Relaxed structures from a DFT study of Tl on Ga's site at the antiphase boundary on (110) in GaSb (F-43m)

They can include metastable forms, forms that only their symmetry keeps from distorting, and reference structures, such as a clean host or a free molecule. Many lattices were held, and may come from another functional. Learned potentials proposed many of the starting structures, and made any amorphous part.

A periodic cell with the fault and a point defect at one site (63 Ga, 64 Sb and 1 Tl atoms), relaxed in r2SCAN:
128
Lattice="8.673 -6.1327 0 8.673 6.1327 0 0 0 34.7238" pbc="T T T"
Sb 4.331 -1.487 1.043
Sb 8.674 -1.476 1.049
Sb 13.017 -1.487 1.043
Ga 6.509 3.115 1.048
Ga 10.838 3.115 1.048
Sb 8.674 4.654 1.024
Ga 6.507 -3.008 1.051
Ga 10.84 -3.008 1.051
Ga 8.674 -6.071 3.18
Sb 6.51 -4.533 3.221
Sb 10.839 -4.533 3.221
Ga 4.318 0.052 3.202
Ga 8.674 0.052 3.22
Ga 13.032 0.052 3.201
Sb 6.491 1.566 3.205
Sb 10.857 1.565 3.206
Ga 6.499 3.127 5.346
Ga 10.849 3.127 5.345
Sb 8.674 4.611 5.286
Ga 6.482 -2.95 5.361
Ga 10.866 -2.95 5.36
Sb 8.674 -1.454 5.403
Sb 4.316 -1.433 5.393
Sb 13.033 -1.433 5.392
Sb 6.531 1.508 7.48
Sb 10.818 1.508 7.479
Sb 2.26 1.588 7.48
Sb 15.09 1.587 7.48
Ga 8.675 -0.055 7.677
Ga 4.36 -0.025 7.669
Ga 12.989 -0.025 7.669
Tl 8.677 5.986 7.794
Ga 8.674 -1.478 9.65
Ga 4.335 -1.442 9.656
Ga 13.013 -1.441 9.655
Sb 6.487 -3.005 9.846
Sb 10.86 -3.005 9.847
Sb 10.895 3.05 9.863
Sb 6.453 3.05 9.862
Ga 8.674 4.484 9.89
Sb 4.317 -0.081 11.947
Sb 8.673 -0.075 11.924
Sb 13.03 -0.081 11.947
Ga 2.176 1.473 11.946
Ga 15.171 1.474 11.945
Ga 6.488 1.428 11.972
Ga 10.859 1.428 11.972
Sb 8.674 6.081 11.993
Sb 6.507 -3.116 14.106
Sb 10.839 -3.116 14.106
Ga 4.329 -1.597 14.118
Ga 8.673 -1.58 14.107
Ga 13.017 -1.596 14.118
Sb 6.51 3.006 14.111
Sb 10.837 3.005 14.111
Ga 8.673 4.548 14.15
Sb 4.335 -0.055 16.278
Sb 8.673 -0.057 16.279
Sb 13.011 -0.055 16.278
Ga 2.169 1.48 16.274
Ga 6.507 1.474 16.278
Ga 10.84 1.474 16.278
Ga 15.178 1.48 16.274
Sb 8.673 6.081 16.304
Sb 6.504 -3.118 18.438
Sb 10.843 -3.118 18.438
Ga 4.336 -1.586 18.445
Ga 8.673 -1.59 18.444
Ga 13.011 -1.586 18.445
Sb 6.505 3.013 18.44
Sb 10.842 3.013 18.44
Ga 8.673 4.543 18.461
Sb 4.337 -0.049 20.609
Sb 8.674 -0.049 20.606
Sb 13.01 -0.049 20.609
Ga 2.169 1.485 20.607
Ga 6.505 1.483 20.607
Ga 10.842 1.483 20.607
Ga 15.178 1.485 20.606
Sb 8.674 6.086 20.617
Sb 6.505 -3.132 22.78
Sb 10.842 -3.132 22.78
Ga 4.336 -1.607 22.758
Ga 8.674 -1.606 22.757
Ga 13.011 -1.607 22.758
Sb 6.506 2.999 22.78
Sb 10.841 3 22.78
Ga 8.673 4.526 22.762
Sb 8.673 -6.097 24.859
Sb 4.336 0.035 24.858
Sb 8.673 0.035 24.858
Sb 13.01 0.035 24.858
Ga 6.505 -4.545 25.042
Ga 10.842 -4.545 25.042
Ga 6.505 1.586 25.042
Ga 10.842 1.586 25.042
Ga 6.504 -3.119 27.009
Ga 10.842 -3.119 27.009
Ga 6.504 3.013 27.008
Ga 10.842 3.013 27.008
Sb 4.336 -1.567 27.192
Sb 8.673 -1.568 27.192
Sb 13.01 -1.567 27.192
Sb 8.673 4.565 27.19
Ga 8.673 -6.059 29.288
Sb 6.505 -4.532 29.269
Sb 10.841 -4.532 29.269
Ga 4.336 0.075 29.293
Ga 8.673 0.073 29.294
Ga 13.01 0.075 29.293
Sb 6.505 1.599 29.269
Sb 10.841 1.599 29.269
Ga 6.504 -3.018 31.445
Ga 10.843 -3.018 31.445
Sb 4.336 -1.485 31.441
Sb 8.673 -1.487 31.441
Sb 13.01 -1.485 31.441
Ga 6.504 3.114 31.443
Ga 10.842 3.114 31.443
Sb 8.673 4.646 31.431
Ga 8.673 -6.081 33.589
Sb 6.506 -4.547 33.611
Sb 10.841 -4.547 33.611
Ga 4.335 0.052 33.606
Ga 8.673 0.051 33.604
Ga 13.012 0.052 33.606
Sb 6.506 1.581 33.607
Sb 10.841 1.581 33.607

A periodic cell with the fault and a point defect at one site (63 Ga, 64 Sb and 1 Tl atoms), relaxed in r2SCAN:
128
Lattice="8.673 -6.1327 0 8.673 6.1327 0 0 0 34.7238" pbc="T T T"
Ga 6.529 -3.014 1.035
Ga 10.843 -3.013 1.01
Sb 4.354 -1.504 1.037
Ga 6.485 3.118 1.035
Sb 8.659 4.629 1.039
Sb 8.682 -1.47 1.051
Sb 13.004 -1.471 1.052
Ga 10.843 3.114 1.061
Sb 2.169 1.493 3.091
Ga 8.655 -6.113 3.206
Sb 6.527 -4.52 3.215
Ga 4.356 0.019 3.205
Ga 8.648 0.086 3.207
Ga 13.036 0.086 3.208
Sb 6.484 1.613 3.216
Sb 10.842 1.586 3.234
Ga 6.469 -2.985 5.39
Tl 10.844 -2.987 5.386
Sb 4.315 -1.456 5.415
Sb 8.54 -1.355 5.417
Sb 13.145 -1.356 5.417
Ga 6.543 3.148 5.39
Ga 10.843 3.138 5.391
Sb 8.698 4.676 5.415
Sb 6.519 -4.605 7.521
Sb 6.491 1.528 7.52
Sb 10.842 1.502 7.501
Sb 2.17 1.408 7.635
Ga 4.368 -0.087 7.712
Ga 8.651 -0.021 7.712
Ga 13.032 -0.02 7.711
Ga 8.643 6.047 7.711
Ga 4.361 -1.505 9.678
Ga 8.681 -1.471 9.668
Ga 13.004 -1.472 9.667
Ga 8.651 4.629 9.678
Sb 10.842 3.102 9.841
Sb 6.532 -3.037 9.873
Sb 10.842 -3.031 9.889
Sb 6.48 3.096 9.872
Sb 4.33 -0.076 11.934
Sb 8.677 -0.062 11.934
Sb 13.007 -0.063 11.932
Sb 8.681 6.057 11.934
Ga 6.497 1.447 11.965
Ga 15.187 1.446 11.965
Ga 2.169 1.463 11.983
Ga 10.842 1.468 11.952
Sb 6.507 -3.116 14.106
Sb 10.841 -3.115 14.127
Ga 4.336 -1.586 14.11
Ga 8.674 -1.581 14.108
Ga 13.009 -1.581 14.107
Sb 6.503 3.017 14.107
Sb 10.842 3.016 14.108
Ga 8.674 4.547 14.111
Sb 4.336 -0.053 16.276
Sb 8.671 -0.051 16.275
Sb 13.011 -0.051 16.275
Ga 2.168 1.479 16.284
Ga 6.503 1.482 16.272
Ga 10.841 1.478 16.271
Ga 15.179 1.482 16.272
Sb 8.672 6.08 16.276
Sb 6.505 -3.118 18.437
Sb 10.841 -3.117 18.443
Ga 4.336 -1.587 18.44
Ga 8.672 -1.585 18.44
Ga 13.01 -1.585 18.44
Sb 6.504 3.015 18.437
Sb 10.841 3.014 18.435
Ga 8.672 4.546 18.44
Sb 4.336 -0.05 20.605
Sb 8.672 -0.049 20.604
Sb 13.009 -0.048 20.604
Ga 2.167 1.483 20.605
Ga 6.503 1.483 20.603
Ga 10.84 1.484 20.602
Ga 15.178 1.483 20.602
Sb 8.673 6.083 20.604
Sb 6.505 -3.135 22.777
Sb 10.841 -3.134 22.776
Ga 4.337 -1.609 22.754
Ga 8.673 -1.607 22.753
Ga 13.01 -1.607 22.753
Sb 6.504 2.998 22.777
Sb 10.841 2.998 22.777
Ga 8.673 4.524 22.753
Sb 8.674 -6.101 24.854
Sb 4.337 0.032 24.854
Sb 8.673 0.033 24.855
Sb 13.011 0.033 24.855
Ga 6.506 -4.548 25.038
Ga 10.842 -4.548 25.035
Ga 6.505 1.585 25.039
Ga 10.842 1.585 25.039
Ga 6.506 -3.122 27.005
Ga 10.843 -3.119 26.998
Ga 6.505 3.011 27.005
Ga 10.843 3.011 27.006
Sb 4.338 -1.571 27.188
Sb 8.674 -1.569 27.189
Sb 13.011 -1.569 27.189
Sb 8.674 4.562 27.188
Ga 8.674 -6.063 29.29
Sb 6.508 -4.535 29.266
Sb 10.843 -4.537 29.253
Ga 4.339 0.071 29.289
Ga 8.673 0.072 29.291
Ga 13.013 0.072 29.292
Sb 6.505 1.598 29.266
Sb 10.843 1.596 29.268
Ga 6.509 -3.022 31.442
Ga 10.843 -3.019 31.42
Sb 4.339 -1.491 31.436
Sb 8.675 -1.485 31.441
Sb 13.011 -1.485 31.441
Ga 6.504 3.112 31.442
Ga 10.843 3.112 31.44
Sb 8.675 4.641 31.438
Ga 8.68 -6.09 33.603
Sb 6.515 -4.558 33.605
Sb 10.843 -4.55 33.578
Ga 4.334 0.043 33.602
Ga 8.678 0.055 33.606
Ga 13.009 0.055 33.606
Sb 6.499 1.575 33.604
Sb 10.843 1.588 33.612

A periodic cell with the fault and a point defect at one site (63 Ga, 64 Sb and 1 Tl atoms), relaxed in r2SCAN:
128
Lattice="8.673 -6.1327 0 8.673 6.1327 0 0 0 34.7238" pbc="T T T"
Sb 8.673 4.555 0.918
Ga 6.482 -2.981 1.042
Ga 10.865 -2.981 1.042
Sb 4.318 -1.455 1.044
Sb 13.029 -1.455 1.044
Ga 6.483 3.085 1.036
Ga 10.863 3.086 1.035
Sb 8.673 -1.479 1.062
Tl 8.674 -6.101 3.24
Sb 6.379 -4.45 3.238
Sb 10.967 -4.45 3.238
Ga 8.673 0.048 3.234
Ga 4.372 0.057 3.234
Ga 12.975 0.058 3.234
Sb 6.527 1.591 3.237
Sb 10.819 1.591 3.237
Ga 6.48 -2.956 5.416
Ga 10.867 -2.956 5.416
Sb 8.674 -1.461 5.416
Sb 4.316 -1.435 5.434
Sb 13.031 -1.434 5.434
Ga 6.484 3.108 5.423
Ga 10.862 3.108 5.423
Sb 8.674 4.571 5.571
Sb 2.166 1.513 7.51
Sb 6.489 1.475 7.526
Sb 10.858 1.475 7.526
Sb 15.182 1.513 7.51
Ga 4.313 -0.055 7.712
Ga 8.673 -0.06 7.688
Ga 13.035 -0.055 7.712
Ga 8.674 6.096 7.745
Ga 4.328 -1.489 9.672
Ga 8.674 -1.475 9.665
Ga 13.02 -1.489 9.671
Ga 8.674 4.66 9.7
Sb 6.507 -3.027 9.851
Sb 10.84 -3.027 9.851
Sb 6.511 3.094 9.852
Sb 10.836 3.093 9.852
Sb 4.336 -0.067 11.93
Sb 8.674 -0.069 11.932
Sb 13.011 -0.067 11.93
Ga 2.17 1.462 11.954
Ga 6.507 1.457 11.955
Ga 10.84 1.457 11.955
Ga 15.178 1.461 11.954
Sb 8.674 6.068 11.956
Sb 6.504 -3.114 14.104
Sb 10.843 -3.114 14.104
Ga 4.337 -1.58 14.106
Ga 8.674 -1.584 14.106
Ga 13.011 -1.58 14.106
Sb 6.505 3.018 14.104
Sb 10.843 3.018 14.104
Ga 8.674 4.549 14.122
Sb 4.337 -0.05 16.273
Sb 8.674 -0.05 16.271
Sb 13.011 -0.05 16.273
Ga 2.17 1.483 16.269
Ga 6.506 1.482 16.268
Ga 10.842 1.481 16.268
Ga 15.178 1.483 16.269
Sb 8.674 6.084 16.28
Sb 6.506 -3.116 18.433
Sb 10.843 -3.116 18.433
Ga 4.337 -1.585 18.437
Ga 8.674 -1.584 18.435
Ga 13.011 -1.585 18.437
Sb 6.506 3.016 18.433
Sb 10.842 3.016 18.433
Ga 8.674 4.547 18.44
Sb 4.337 -0.048 20.601
Sb 8.674 -0.048 20.6
Sb 13.011 -0.048 20.601
Ga 2.169 1.485 20.599
Ga 6.506 1.484 20.598
Ga 10.842 1.484 20.598
Ga 15.179 1.485 20.599
Sb 8.674 6.085 20.601
Ga 4.337 -1.608 22.749
Ga 8.674 -1.607 22.749
Ga 13.011 -1.608 22.749
Ga 8.674 4.525 22.746
Sb 6.506 -3.133 22.773
Sb 10.843 -3.133 22.773
Sb 6.506 2.998 22.773
Sb 10.842 2.998 22.773
Sb 8.674 -6.099 24.844
Sb 4.337 0.032 24.85
Sb 8.674 0.032 24.852
Sb 13.011 0.033 24.85
Ga 6.506 -4.548 25.035
Ga 10.843 -4.548 25.034
Ga 6.506 1.583 25.034
Ga 10.843 1.583 25.034
Ga 6.504 -3.123 27.003
Ga 10.844 -3.123 27.002
Ga 6.504 3.009 27
Ga 10.844 3.009 27
Sb 4.337 -1.57 27.184
Sb 8.674 -1.574 27.184
Sb 13.011 -1.57 27.184
Sb 8.674 4.56 27.172
Ga 8.674 -6.063 29.265
Sb 6.506 -4.536 29.265
Sb 10.842 -4.535 29.265
Ga 4.336 0.069 29.287
Ga 8.674 0.068 29.285
Ga 13.012 0.069 29.286
Sb 6.506 1.592 29.26
Sb 10.842 1.592 29.26
Ga 6.509 -3.018 31.44
Ga 10.839 -3.018 31.44
Sb 4.331 -1.497 31.431
Sb 8.674 -1.484 31.438
Sb 13.017 -1.497 31.431
Ga 6.51 3.104 31.435
Ga 10.838 3.104 31.435
Sb 8.674 4.644 31.408
Ga 8.674 -6.08 33.564
Sb 6.511 -4.541 33.611
Sb 10.837 -4.54 33.611
Ga 4.317 0.048 33.586
Ga 8.674 0.044 33.611
Ga 13.031 0.048 33.586
Sb 6.491 1.56 33.595
Sb 10.857 1.559 33.595

A periodic cell with the fault and a point defect at one site (63 Ga, 64 Sb and 1 Tl atoms), relaxed in r2SCAN:
128
Lattice="8.673 -6.1327 0 8.673 6.1327 0 0 0 34.7238" pbc="T T T"
Ga 6.472 -3.008 1.069
Tl 10.842 -3.02 1.074
Sb 4.317 -1.474 1.066
Sb 8.545 -1.376 1.066
Sb 13.137 -1.375 1.067
Ga 6.538 3.128 1.069
Ga 10.843 3.119 1.069
Sb 8.695 4.657 1.066
Sb 10.841 1.588 3.241
Ga 8.652 -6.116 3.267
Sb 6.528 -4.52 3.26
Ga 4.358 0.017 3.268
Ga 8.647 0.089 3.262
Ga 13.036 0.089 3.263
Sb 6.482 1.613 3.258
Sb 2.169 1.488 3.387
Ga 6.529 -2.993 5.426
Ga 10.842 -2.986 5.445
Sb 4.355 -1.489 5.444
Sb 8.68 -1.45 5.427
Sb 13.005 -1.452 5.425
Ga 6.485 3.139 5.426
Ga 10.843 3.138 5.4
Sb 8.658 4.645 5.443
Sb 2.17 1.505 7.537
Sb 6.499 1.49 7.518
Sb 10.843 1.502 7.509
Sb 15.188 1.49 7.517
Ga 4.332 -0.059 7.698
Ga 8.678 -0.051 7.696
Ga 13.008 -0.05 7.694
Ga 8.68 6.072 7.699
Ga 4.337 -1.485 9.665
Ga 8.677 -1.48 9.664
Ga 13.01 -1.48 9.662
Ga 8.677 4.648 9.666
Sb 6.509 -3.033 9.847
Sb 6.505 3.1 9.847
Sb 10.843 3.097 9.85
Sb 10.843 -3.032 9.869
Sb 4.338 -0.07 11.927
Sb 8.672 -0.068 11.927
Sb 13.013 -0.068 11.925
Ga 6.505 1.46 11.95
Ga 15.181 1.459 11.95
Sb 8.675 6.064 11.928
Ga 2.17 1.456 11.963
Ga 10.843 1.455 11.95
Sb 6.506 -3.116 14.1
Sb 10.842 -3.115 14.106
Ga 4.338 -1.584 14.102
Ga 8.674 -1.583 14.102
Ga 13.011 -1.582 14.101
Sb 6.505 3.017 14.099
Sb 10.842 3.016 14.098
Ga 8.674 4.549 14.102
Sb 4.337 -0.052 16.268
Sb 8.673 -0.051 16.267
Sb 13.01 -0.051 16.268
Ga 2.169 1.48 16.267
Ga 6.505 1.48 16.264
Ga 10.842 1.481 16.264
Ga 15.179 1.48 16.264
Sb 8.674 6.08 16.268
Sb 6.506 -3.118 18.428
Sb 10.842 -3.117 18.428
Ga 4.337 -1.586 18.433
Ga 8.673 -1.585 18.432
Ga 13.01 -1.585 18.433
Sb 6.505 3.015 18.428
Sb 10.842 3.015 18.429
Ga 8.673 4.546 18.432
Sb 4.337 -0.05 20.597
Sb 8.673 -0.048 20.596
Sb 13.01 -0.048 20.597
Ga 2.169 1.483 20.591
Ga 6.504 1.484 20.594
Ga 10.841 1.484 20.595
Ga 15.179 1.484 20.594
Sb 8.674 6.083 20.596
Ga 4.337 -1.609 22.747
Ga 8.673 -1.607 22.745
Ga 13.011 -1.607 22.746
Ga 8.674 4.524 22.745
Sb 6.506 -3.134 22.769
Sb 10.842 -3.133 22.762
Sb 6.505 2.999 22.769
Sb 10.842 2.998 22.771
Sb 8.674 -6.101 24.846
Sb 4.337 0.033 24.847
Sb 8.672 0.034 24.848
Sb 13.012 0.034 24.848
Ga 6.507 -4.547 25.031
Ga 10.841 -4.548 25.019
Ga 6.504 1.586 25.031
Ga 10.842 1.583 25.033
Ga 6.508 -3.121 26.999
Ga 10.842 -3.118 26.979
Ga 6.502 3.012 26.999
Ga 10.843 3.011 26.998
Sb 4.338 -1.572 27.18
Sb 8.675 -1.567 27.183
Sb 13.009 -1.566 27.184
Sb 8.674 4.56 27.179
Sb 10.841 -4.534 29.233
Ga 8.678 -6.069 29.282
Sb 6.513 -4.542 29.257
Ga 4.333 0.066 29.283
Ga 8.676 0.077 29.286
Ga 13.008 0.078 29.286
Sb 6.498 1.592 29.257
Sb 10.842 1.605 29.264
Ga 6.527 -3.018 31.422
Ga 10.841 -3.015 31.4
Sb 4.352 -1.507 31.425
Sb 8.68 -1.472 31.44
Sb 13.002 -1.473 31.44
Ga 6.483 3.115 31.423
Ga 10.842 3.111 31.447
Sb 8.658 4.626 31.426
Sb 2.168 1.493 33.482
Ga 8.652 -6.112 33.591
Sb 6.525 -4.52 33.603
Ga 4.357 0.021 33.59
Ga 8.648 0.089 33.594
Ga 13.033 0.088 33.594
Sb 6.483 1.614 33.605
Sb 10.841 1.588 33.622
